Relaxed structures from a DFT study of these cases:
- the reaction C2H3O2* + H2O → AcOH + OH* at a full inhibitor layer of acetic acid (bound by AcOH + OH* → C2H3O2* + H2O; 4.1 per nm²) on amorphous TiO2 with 4.1 OH per nm²
- H2O adsorbed on a full inhibitor layer of acetic acid (bound by AcOH + OH* → C2H3O2* + H2O; 4.1 per nm²) on amorphous TiO2 with 4.1 OH per nm²

They can include metastable forms and reference structures, such as a clean host or a free molecule. Learned potentials proposed many of the starting structures, and made any amorphous part.

A slab (C12H20O82Ti36), relaxed in r2SCAN+rVV10 with the first 47 atoms held:
150
Lattice="13 0 0 -6.5 11.2583 0 0 0 30" pbc="T T F"
O 7.145 3.862 6
O -3.152 5.491 6.403
O 4.19 3.112 6.476
O 3.922 0.177 6.751
Ti 8.773 4.061 6.781
O -2.293 8.465 6.923
O 9.6 2.466 7.042
Ti 5.65 3.967 7.07
Ti -2.344 6.75 7.475
Ti 3.905 1.723 7.724
O 5.365 5.664 7.66
Ti -2.189 10.043 7.885
O -0.652 6.258 7.987
Ti 9.406 1.253 8.396
O 8.118 4.448 8.43
O 4.618 8.38 8.356
O 4.009 11.092 8.418
O 5.609 2.754 8.466
O 7.615 0.843 8.588
O 2.293 1.978 8.579
O -0.467 9.516 8.633
O -3.709 9.711 8.83
Ti 5.281 6.845 9.042
O 4.681 0.531 9.054
O -3.212 6.684 9.059
O 7.301 7.459 9.077
O 1.489 4.777 9.332
O 6.505 10.214 9.357
Ti 4.756 9.804 9.48
Ti 6.247 1.338 9.596
Ti 8.244 5.801 9.605
Ti 0.101 5.889 9.558
Ti -5.105 9.102 9.731
O 9.809 2.031 9.945
O 3.756 6.204 9.909
Ti 1.299 1.832 10.098
Ti 0.307 9.35 10.187
O 2.165 9.78 10.227
O -0.526 1.768 10.281
O 6.402 5.481 10.282
O 0.693 7.411 10.531
Ti 2.87 4.807 10.566
O -1.097 5.112 10.661
O 4.293 3.589 10.766
O 5.373 8.192 10.752
O -0.17 11.157 10.923
O 1.778 0.325 10.963
O 8.952 4.974 11.126
Ti 10.961 1.42 11.194
O 6.763 2.585 11.183
O 4.35 10.738 11.239
O 1.83 3.091 11.31
O -1.359 8.938 11.298
O -4.357 8.71 11.396
Ti 5.788 4.273 11.452
Ti -2.416 4.837 11.858
Ti 2.643 10.221 11.931
O 1.958 5.511 12.093
O 8.821 0.797 12.21
O 10.846 2.942 12.248
O 4.692 5.745 12.295
Ti 1.566 7.329 12.274
O 3.156 8.159 12.345
Ti -2.829 8.533 12.296
O 0.929 9.329 12.337
Ti 5.169 7.677 12.422
O -2.453 6.701 12.505
Ti 2.319 0.201 12.731
Ti -0.678 10.369 12.679
Ti 7.473 1.857 12.791
O -2.582 10.539 12.788
O 6.86 7.231 12.968
Ti 1.815 3.514 13.163
O 6.105 4.04 13.411
O 6.305 0.7 13.479
O 5.535 9.301 13.5
O 11.424 0.942 13.589
O 2.287 1.79 13.581
O 0.152 3.732 13.66
O -5.183 10.395 13.694
O -2.293 4.68 13.793
O -3.708 8.163 14.05
Ti 7.451 8.581 14.025
O 3.019 10.063 13.981
Ti -1.44 2.84 14.107
Ti 4.625 5.153 14.068
O 1.243 7.357 14.111
O -0.903 9.043 14.101
O 8.182 2.717 14.298
O 3.109 4.292 14.281
Ti -3.007 6.318 14.341
O 4.281 7.061 14.368
Ti 4.774 10.652 14.532
O 8.37 5.613 14.809
Ti 2.916 8.391 14.835
Ti 7.2 4.288 15.143
Ti -0.264 7.863 15.275
O -0.022 2.052 15.486
O -1.681 6.779 15.489
O 10.549 2.867 15.61
O 5.712 5.45 15.631
H 4.035 1.026 15.666
O 5.808 2.755 15.731
O 6.854 8.09 15.698
O 6.192 11.111 15.803
O 4.292 8.982 15.894
H -1.36 10.896 15.856
C 0.298 0.969 16.001
C 6.049 1.565 16.049
O 1.409 9.163 16.001
O 10.077 0.291 16.128
Ti 8.898 2.266 16.108
Ti 5.311 7.334 16.122
C 4.89 0.634 16.211
O 7.226 1.106 16.266
O 2.913 6.902 16.393
O 0.743 6.489 16.606
H 2.159 1.723 16.691
O 8.088 3.711 16.679
C 1.944 6.196 16.829
C 1.446 0.948 16.96
O -0.484 8.924 17.011
H -4.588 11.223 16.984
H -1.473 3.818 17.067
C 0.72 9.29 17.084
H 4.639 0.558 17.272
H -0.653 5.082 17.297
C 10.196 0.49 17.386
H 3.248 4.603 17.396
H 1.484 4.251 17.56
O -0.894 4.244 17.713
C 2.269 4.999 17.664
O 9.521 1.448 17.874
H 4.835 9.993 17.865
H 1.063 1.18 17.958
O 5.373 7.197 17.959
H 1.444 10.876 18.239
C 1.312 9.796 18.333
C 4.571 10.955 18.287
H 11.977 0.28 18.461
H 2.284 9.324 18.491
H 2.289 5.319 18.71
C 4.663 7.054 19.078
H 0.648 9.587 19.167
H 4.073 10.843 19.248
O 3.703 7.745 19.334
H 5.289 5.046 19.416
C 5.202 5.98 19.974
H 6.211 6.25 20.289
H 4.561 5.853 20.842

A slab (C12H20O82Ti36), relaxed in r2SCAN+rVV10 with the first 47 atoms held:
150
Lattice="13 0 0 -6.5 11.2583 0 0 0 30" pbc="T T F"
O 7.145 3.862 6
O -3.152 5.491 6.403
O 4.19 3.112 6.476
O 3.922 0.177 6.751
Ti 8.773 4.061 6.781
O -2.293 8.465 6.923
O 9.6 2.466 7.042
Ti 5.65 3.967 7.07
Ti -2.344 6.75 7.475
Ti 3.905 1.723 7.724
O 5.365 5.664 7.66
Ti -2.189 10.043 7.885
O -0.652 6.258 7.987
Ti 9.406 1.253 8.396
O 8.118 4.448 8.43
O 4.618 8.38 8.356
O 4.009 11.092 8.418
O 5.609 2.754 8.466
O 7.615 0.843 8.588
O 2.293 1.978 8.579
O -0.467 9.516 8.633
O -3.709 9.711 8.83
Ti 5.281 6.845 9.042
O 4.681 0.531 9.054
O -3.212 6.684 9.059
O 7.301 7.459 9.077
O 1.489 4.777 9.332
O 6.505 10.214 9.357
Ti 4.756 9.804 9.48
Ti 6.247 1.338 9.596
Ti 8.244 5.801 9.605
Ti 0.101 5.889 9.558
Ti -5.105 9.102 9.731
O 9.809 2.031 9.945
O 3.756 6.204 9.909
Ti 1.299 1.832 10.098
Ti 0.307 9.35 10.187
O 2.165 9.78 10.227
O -0.526 1.768 10.281
O 6.402 5.481 10.282
O 0.693 7.411 10.531
Ti 2.87 4.807 10.566
O -1.097 5.112 10.661
O 4.293 3.589 10.766
O 5.373 8.192 10.752
O -0.17 11.157 10.923
O 1.778 0.325 10.963
O 8.95 4.966 11.122
Ti 10.96 1.413 11.191
O 6.762 2.586 11.188
O 4.355 10.732 11.239
O 1.828 3.09 11.311
O -1.36 8.936 11.299
O -4.368 8.702 11.397
Ti 5.786 4.277 11.456
Ti -2.417 4.825 11.851
Ti 2.648 10.187 11.926
O 1.952 5.508 12.1
O 8.825 0.771 12.224
O 10.848 2.931 12.25
O 3.151 8.143 12.217
O 4.678 5.755 12.295
Ti 1.571 7.333 12.283
Ti -2.833 8.527 12.286
O 0.927 9.321 12.335
Ti 5.145 7.684 12.418
O -2.463 6.694 12.491
Ti 2.322 0.203 12.729
Ti -0.679 10.361 12.686
Ti 7.478 1.836 12.782
O -2.584 10.529 12.789
O 6.839 7.222 12.975
Ti 1.815 3.515 13.167
O 6.092 4.064 13.413
O 6.299 0.695 13.48
O 5.533 9.297 13.5
O 11.418 0.932 13.595
O 2.29 1.789 13.584
O 0.158 3.715 13.684
O -5.184 10.39 13.68
O -2.293 4.675 13.784
O -3.709 8.159 14.041
Ti 7.452 8.577 14.006
O 3.014 9.986 13.996
Ti -1.446 2.834 14.114
Ti 4.604 5.184 14.072
O 1.276 7.396 14.15
O -0.884 9.054 14.117
O 8.168 2.715 14.287
O 3.107 4.293 14.289
Ti -3.012 6.309 14.325
O 4.22 7.086 14.381
Ti 4.763 10.64 14.526
O 8.369 5.613 14.81
Ti 2.878 8.4 14.981
Ti 7.187 4.288 15.121
Ti -0.27 7.854 15.292
O -0.034 2.044 15.534
O -1.687 6.778 15.467
O 10.531 2.853 15.594
O 5.717 5.473 15.617
O 5.798 2.776 15.725
O 6.881 8.087 15.7
H 3.986 1.111 15.756
H -1.429 10.951 15.798
O 6.196 11.089 15.778
O 4.329 8.99 15.948
C 0.287 0.948 16.019
O 10.062 0.276 16.103
C 6.031 1.587 16.051
Ti 8.893 2.266 16.1
Ti 5.335 7.352 16.123
O 1.409 9.21 16.148
C 4.861 0.671 16.227
O 7.204 1.117 16.259
O 2.905 6.935 16.487
O 8.081 3.713 16.67
O 0.726 6.542 16.661
H -4.48 11.253 16.802
C 1.915 6.256 16.929
C 1.414 0.878 17.002
H 2.014 1.783 16.963
O -0.576 8.939 16.978
C 0.6 9.364 17.139
H 4.672 0.531 17.295
C 10.153 0.432 17.37
H 3.014 4.493 17.353
C 2.234 5.099 17.817
H 5.382 10.528 17.822
O 9.512 1.41 17.864
H 8.091 7.147 17.94
H 0.992 0.768 18.005
H 1.344 4.507 18.009
O 5.451 7.139 17.957
H 7.567 5.529 18.347
C 4.425 10.789 18.265
H 1.428 10.953 18.258
H 3.879 9.851 18.385
C 1.021 9.957 18.421
C 7.631 6.551 18.73
H 2.634 5.503 18.75
H 1.798 9.319 18.859
C 6.255 7.067 19.012
H 0.168 10.009 19.092
H 4.54 11.257 19.24
H 8.239 6.573 19.63
H 4.065 7.718 19.944
O 3.098 7.861 19.887
O 5.853 7.395 20.112
H 2.808 7.851 20.803

A slab (C12H18O81Ti36), relaxed in r2SCAN+rVV10 with the first 47 atoms held:
147
Lattice="13 0 0 -6.5 11.2583 0 0 0 30" pbc="T T F"
O 7.145 3.862 6
O -3.152 5.491 6.403
O 4.19 3.112 6.476
O 3.922 0.177 6.751
Ti 8.773 4.061 6.781
O -2.293 8.465 6.923
O 9.6 2.466 7.042
Ti 5.65 3.967 7.07
Ti -2.344 6.75 7.475
Ti 3.905 1.723 7.724
O 5.365 5.664 7.66
Ti -2.189 10.043 7.885
O -0.652 6.258 7.987
Ti 9.406 1.253 8.396
O 8.118 4.448 8.43
O 4.618 8.38 8.356
O 4.009 11.092 8.418
O 5.609 2.754 8.466
O 7.615 0.843 8.588
O 2.293 1.978 8.579
O -0.467 9.516 8.633
O -3.709 9.711 8.83
Ti 5.281 6.845 9.042
O 4.681 0.531 9.054
O -3.212 6.684 9.059
O 7.301 7.459 9.077
O 1.489 4.777 9.332
O 6.505 10.214 9.357
Ti 4.756 9.804 9.48
Ti 6.247 1.338 9.596
Ti 8.244 5.801 9.605
Ti 0.101 5.889 9.558
Ti -5.105 9.102 9.731
O 9.809 2.031 9.945
O 3.756 6.204 9.909
Ti 1.299 1.832 10.098
Ti 0.307 9.35 10.187
O 2.165 9.78 10.227
O -0.526 1.768 10.281
O 6.402 5.481 10.282
O 0.693 7.411 10.531
Ti 2.87 4.807 10.566
O -1.097 5.112 10.661
O 4.293 3.589 10.766
O 5.373 8.192 10.752
O -0.17 11.157 10.923
O 1.778 0.325 10.963
O 8.977 5.014 11.139
Ti 10.986 1.42 11.201
O 6.755 2.594 11.172
O 4.335 10.737 11.224
O 1.831 3.096 11.302
O -1.349 8.931 11.306
O -4.369 8.709 11.418
Ti 5.782 4.269 11.451
Ti -2.402 4.858 11.879
Ti 2.617 10.269 11.923
O 1.959 5.521 12.087
O 8.809 0.832 12.206
O 10.788 2.977 12.233
O 4.647 5.703 12.29
Ti 1.568 7.335 12.291
Ti -2.819 8.527 12.293
Ti 5.19 7.581 12.386
O 0.942 9.361 12.363
O 3.166 8.219 12.486
O -2.385 6.689 12.562
Ti -0.693 10.383 12.69
Ti 2.275 0.174 12.753
Ti 7.442 1.878 12.795
O -2.617 10.518 12.783
O 6.876 7.139 12.941
Ti 1.828 3.511 13.16
O 11.737 0.983 13.255
O 6.09 4.042 13.409
O 5.622 9.234 13.353
O 6.263 0.718 13.478
O 2.293 1.772 13.561
O 0.173 3.726 13.647
O -5.239 10.401 13.778
O -2.277 4.638 13.889
O 3.199 10.276 13.947
Ti -1.452 2.82 14.035
O -3.68 8.16 14.04
Ti 7.483 8.523 13.973
Ti 4.64 5.131 14.091
O 1.19 7.34 14.069
O -0.894 9.101 14.124
Ti 4.988 10.7 14.204
O 8.091 2.739 14.29
O 3.112 4.287 14.294
O 4.353 7.056 14.34
Ti -2.954 6.32 14.384
Ti 3.036 8.473 14.723
O 8.398 5.646 14.825
Ti 7.25 4.301 15.142
O 10.417 2.259 15.329
Ti -0.224 7.925 15.298
O -1.671 6.866 15.532
O -0.042 2.14 15.558
O 5.739 5.456 15.639
O 6.876 8.105 15.645
O 12.345 0.006 15.809
O 5.781 2.787 15.787
O 4.348 9.036 15.793
O 1.51 9.234 15.8
H -1.526 10.982 15.782
H 3.9 1.157 15.854
C 0.066 1.034 16.113
C 5.969 1.589 16.076
Ti 5.324 7.356 16.101
Ti 8.806 2.144 16.186
C 4.792 0.685 16.26
O 7.143 1.077 16.268
O 2.967 6.954 16.3
O 0.797 6.582 16.573
O 8.167 3.715 16.658
C 1.994 6.242 16.718
H 1.671 4.172 16.935
O -0.249 9.064 17.022
C 0.973 9.367 16.974
H -4.831 11.211 16.957
C 1.047 0.812 17.214
H 4.658 0.494 17.328
H 3.337 4.678 17.334
H 1.659 1.695 17.378
C 2.284 4.944 17.404
H -1.493 3.274 17.672
O 9.512 1.456 17.767
O 5.364 7.188 17.924
H 2.559 10.444 17.893
H 0.488 0.549 18.116
C 1.779 9.729 18.145
C 10.649 1.496 18.47
H 1.991 5.03 18.451
H 2.285 8.812 18.481
C 11.199 2.885 18.647
O 11.163 0.496 18.911
H 1.147 10.098 18.948
H 10.421 3.552 19.022
H 5.793 4.846 18.988
C 4.722 6.685 18.987
H -0.95 2.874 19.324
O 3.622 7.056 19.319
C 5.527 5.636 19.695
H 6.464 6.074 20.043
H 4.969 5.229 20.533

A slab (C10H16O80Ti36), relaxed in r2SCAN+rVV10 with the first 47 atoms held:
142
Lattice="13 0 0 -6.5 11.2583 0 0 0 30" pbc="T T F"
O 7.145 3.862 6
O -3.152 5.491 6.403
O 4.19 3.112 6.476
O 3.922 0.177 6.751
Ti 8.773 4.061 6.781
O -2.293 8.465 6.923
O 9.6 2.466 7.042
Ti 5.65 3.967 7.07
Ti -2.344 6.75 7.475
Ti 3.905 1.723 7.724
O 5.365 5.664 7.66
Ti -2.189 10.043 7.885
O -0.652 6.258 7.987
Ti 9.406 1.253 8.396
O 8.118 4.448 8.43
O 4.618 8.38 8.356
O 4.009 11.092 8.418
O 5.609 2.754 8.466
O 7.615 0.843 8.588
O 2.293 1.978 8.579
O -0.467 9.516 8.633
O -3.709 9.711 8.83
Ti 5.281 6.845 9.042
O 4.681 0.531 9.054
O -3.212 6.684 9.059
O 7.301 7.459 9.077
O 1.489 4.777 9.332
O 6.505 10.214 9.357
Ti 4.756 9.804 9.48
Ti 6.247 1.338 9.596
Ti 8.244 5.801 9.605
Ti 0.101 5.889 9.558
Ti -5.105 9.102 9.731
O 9.809 2.031 9.945
O 3.756 6.204 9.909
Ti 1.299 1.832 10.098
Ti 0.307 9.35 10.187
O 2.165 9.78 10.227
O -0.526 1.768 10.281
O 6.402 5.481 10.282
O 0.693 7.411 10.531
Ti 2.87 4.807 10.566
O -1.097 5.112 10.661
O 4.293 3.589 10.766
O 5.373 8.192 10.752
O -0.17 11.157 10.923
O 1.778 0.325 10.963
O 8.959 4.979 11.129
Ti 10.967 1.431 11.199
O 6.757 2.59 11.155
O 4.345 10.746 11.238
O 1.828 3.093 11.307
O -1.359 8.94 11.327
O -4.382 8.726 11.404
Ti 5.784 4.288 11.457
Ti -2.409 4.851 11.869
Ti 2.637 10.234 11.927
O 1.972 5.502 12.101
O 8.811 0.81 12.198
O 10.877 2.963 12.255
O 4.728 5.741 12.309
Ti 1.552 7.318 12.275
Ti -2.857 8.536 12.298
O 0.927 9.322 12.328
Ti 5.192 7.7 12.437
O 3.155 8.112 12.373
O -2.46 6.71 12.513
Ti 2.317 0.199 12.739
Ti 7.442 1.859 12.744
Ti -0.68 10.351 12.695
O -2.594 10.522 12.802
O 6.875 7.254 12.993
Ti 1.874 3.522 13.161
O 6.153 4.018 13.418
O 6.296 0.718 13.467
O 5.526 9.317 13.515
O 11.478 0.965 13.552
O 2.35 1.797 13.558
O 0.223 3.756 13.7
O -2.243 4.701 13.814
O -5.195 10.439 13.754
O 3.012 10.02 13.909
O -3.716 8.181 14.049
Ti -1.365 2.87 14.101
Ti 4.704 5.134 14.082
O 1.223 7.364 14.108
Ti 7.433 8.622 14.055
O 8.251 2.738 14.23
O -0.847 9.131 14.179
O 3.175 4.287 14.273
Ti -2.995 6.338 14.361
O 4.346 7.049 14.369
Ti 4.713 10.721 14.529
Ti 2.955 8.335 14.758
O 8.411 5.614 14.867
Ti 7.25 4.276 15.231
Ti -0.24 7.902 15.332
O 0.089 2.029 15.5
O -1.699 6.874 15.507
O 10.654 2.816 15.617
O 5.867 2.724 15.745
O 5.761 5.446 15.667
O 6.854 8.131 15.733
Ti 8.989 2.166 15.838
O 9.782 0.36 15.859
O 4.25 8.982 15.889
H -1.43 10.959 15.862
H 2.572 10.962 15.916
O 6.001 11.159 15.892
H 4.017 1.132 16.029
O 1.482 9.196 15.958
C 0.241 0.939 16.072
C 6.097 1.546 16.119
Ti 5.307 7.37 16.14
O 7.272 1.065 16.287
O 2.915 6.833 16.327
C 4.927 0.651 16.376
O 8.182 3.58 16.645
O 0.737 6.502 16.567
C 1.925 6.134 16.721
H -4.542 11.169 16.753
H 1.495 4.083 16.972
C 1.344 0.757 17.066
O -0.321 8.953 17.117
C 0.887 9.299 17.102
H 1.949 1.654 17.15
H 3.212 4.502 17.255
H 4.855 0.433 17.445
C 2.18 4.821 17.391
H 0.909 0.496 18.032
O 5.32 7.146 17.965
H 2.307 10.542 18.066
C 1.631 9.721 18.303
H 1.962 4.928 18.455
H 5.485 4.632 18.601
H 2.256 8.872 18.614
C 4.626 6.553 18.943
H 0.949 9.982 19.107
C 5.286 5.301 19.441
O 3.591 7.007 19.371
H 6.257 5.556 19.871
H 4.664 4.813 20.186
